Relaxed structures: BaMgAsH

One point defect at a time was put into BaMgAsH: H vacancy; As vacancy; H interstitial. The perfect cell has 32 atoms. Its lattice was held, and the atoms relaxed.

BaMgAsH (P4/nmm), relaxed in r2SCAN (VASP):
{"group": "P4/nmm", "origin": 2, "cell": {"a": 4.41, "c": 9.524}, "sites": [["As", "2c", 0.25, 0.25, 0.8394], ["Ba", "2c", 0.25, 0.25, 0.3432], ["H", "2b", 0.25, 0.75, 0.5], ["Mg", "2a", 0.25, 0.75, 0]]}

A neutral H vacancy in BaMgAsH (P4/nmm), 32-atom cell, spin-polarized, relaxed in r2SCAN (VASP):
{"group": "I-4m2", "cell": {"a": 8.819, "c": 19.048}, "sites": [["As", "8i", 0, 0.2502, 0.0801], ["As", "8i", 0, 0.2503, 0.5805], ["Ba", "8i", 0, 0.2468, 0.8296], ["Ba", "8i", 0, 0.2497, 0.3283], ["H", "2c", 0, 0.5, 0.25], ["H", "4e", 0, 0, 0.2499], ["H", "8h", 0.2494, 0.2506, 0.75], ["Mg", "2a", 0, 0, 0], ["Mg", "2b", 0, 0, 0.5], ["Mg", "4f", 0, 0.5, 0.5001], ["Mg", "8g", 0.2496, 0.2496, 0.5]]}

A neutral H vacancy in BaMgAsH (P4/nmm), 32-atom cell, spin-polarized, relaxed in PBEsol (VASP):
{"group": "I-4m2", "cell": {"a": 8.784, "c": 18.439}, "sites": [["As", "8i", 0, 0.2489, 0.8352], ["As", "8i", 0, 0.25, 0.3344], ["Ba", "8i", 0, 0.2506, 0.5769], ["Ba", "8i", 0, 0.256, 0.08], ["H", "2b", 0, 0, 0.5], ["H", "4f", 0, 0.5, 0.0007], ["H", "8g", 0.2471, 0.2471, 0], ["Mg", "2c", 0, 0.5, 0.25], ["Mg", "2d", 0, 0.5, 0.75], ["Mg", "4e", 0, 0, 0.25], ["Mg", "8h", 0.2495, 0.2505, 0.75]]}

A neutral As vacancy in BaMgAsH (P4/nmm), 32-atom cell, spin-polarized, relaxed in r2SCAN (VASP):
{"group": "I4mm", "cell": {"a": 8.819, "c": 19.048}, "sites": [["As", "2a", 0, 0, 0.9211], ["As", "4b", 0, 0.5, 0.4191], ["As", "8c", 0.2499, 0.2499, 0.5814], ["Ba", "2a", 0, 0, 0.1704], ["Ba", "2a", 0, 0, 0.6689], ["Ba", "4b", 0, 0.5, 0.1717], ["Ba", "8c", 0.2458, 0.2458, 0.8274], ["H", "8d", 0, 0.2462, 0.2529], ["H", "8d", 0, 0.2483, 0.7493], ["Mg", "8d", 0, 0.2457, 0.4988], ["Mg", "8d", 0, 0.252, 0.0006]]}

A neutral As vacancy in BaMgAsH (P4/nmm), 32-atom cell, spin-polarized, relaxed in PBEsol (VASP):
{"group": "I4mm", "cell": {"a": 8.784, "c": 18.439}, "sites": [["As", "2a", 0, 0, 0.9169], ["As", "4b", 0, 0.5, 0.4152], ["As", "8c", 0.2498, 0.2498, 0.5855], ["Ba", "2a", 0, 0, 0.1703], ["Ba", "2a", 0, 0, 0.6696], ["Ba", "4b", 0, 0.5, 0.1728], ["Ba", "8c", 0.2458, 0.2458, 0.8256], ["H", "8d", 0, 0.2456, 0.2526], ["H", "8d", 0, 0.2478, 0.749], ["Mg", "8d", 0, 0.2469, 0.4996], ["Mg", "8d", 0, 0.2515, 0.0004]]}

A neutral H interstitial in BaMgAsH (P4/nmm), 32-atom cell, spin-polarized, relaxed in r2SCAN (VASP):
{"group": "I4mm", "cell": {"a": 8.819, "c": 19.048}, "sites": [["As", "2a", 0, 0, 0.4196], ["As", "2a", 0, 0, 0.9138], ["As", "4b", 0, 0.5, 0.4211], ["As", "8c", 0.2484, 0.2484, 0.5807], ["Ba", "2a", 0, 0, 0.1709], ["Ba", "2a", 0, 0, 0.6726], ["Ba", "4b", 0, 0.5, 0.1722], ["Ba", "8c", 0.2482, 0.2482, 0.3288], ["H", "2a", 0, 0, 0.0271], ["H", "8d", 0, 0.2501, 0.7513], ["H", "8d", 0, 0.2504, 0.2502], ["Mg", "8d", 0, 0.2485, 0.0025], ["Mg", "8d", 0, 0.2497, 0.5003]]}

A neutral H interstitial in BaMgAsH (P4/nmm), 32-atom cell, spin-polarized, relaxed in PBEsol (VASP):
{"group": "I4mm", "cell": {"a": 8.784, "c": 18.439}, "sites": [["As", "2a", 0, 0, 0.4159], ["As", "2a", 0, 0, 0.9092], ["As", "4b", 0, 0.5, 0.417], ["As", "8c", 0.249, 0.249, 0.5848], ["Ba", "2a", 0, 0, 0.1722], ["Ba", "2a", 0, 0, 0.6736], ["Ba", "4b", 0, 0.5, 0.1733], ["Ba", "8c", 0.2484, 0.2484, 0.328], ["H", "2a", 0, 0, 0.0254], ["H", "8d", 0, 0.2495, 0.7516], ["H", "8d", 0, 0.2505, 0.2503], ["Mg", "8d", 0, 0.2488, 0.0021], ["Mg", "8d", 0, 0.2497, 0.5005]]}
